Relaxed structures: R-3m YOF(0001) on Fm-3m CaF2(111)

1 cell of YOF(0001) on 1 of CaF2(111), with [2-1-10] along [10-1]; the film is strained by +1.4% and +1.4% in the plane and −1.1% along its normal. The learned potential PET-MAD placed the film on the substrate, for up to three pairs of terminations. DFT then relaxed up to 6 Å on each side of the interface, with the rest of the substrate held and the rest of the film rigid, and the same atoms of each slab alone.

The strained slab of R-3m YOF(0001) alone (6 F, 6 O and 6 Y atoms), relaxed in r2SCAN+rVV10:
18
Lattice="3.8374 0 0 -1.9187 3.3233 0 0 0 30.72" pbc="T T F"
F 1.918 3.321 6.74
Y 1.917 1.104 7.774
O -0.001 2.212 8.322
O 1.917 1.105 10.004
Y -0.001 2.213 10.55
F 1.917 3.32 11.578
F -0.002 2.213 12.948
Y 1.917 3.321 13.974
O 1.917 1.105 14.512
O 1.917 3.32 16.229
Y 1.917 1.105 16.766
F -0.002 2.213 17.793
F 1.917 1.105 19.154
Y -0.003 2.212 20.192
O 1.917 3.321 20.738
O -0.001 2.214 22.419
Y 1.918 3.32 22.973
F 1.915 1.109 24.005
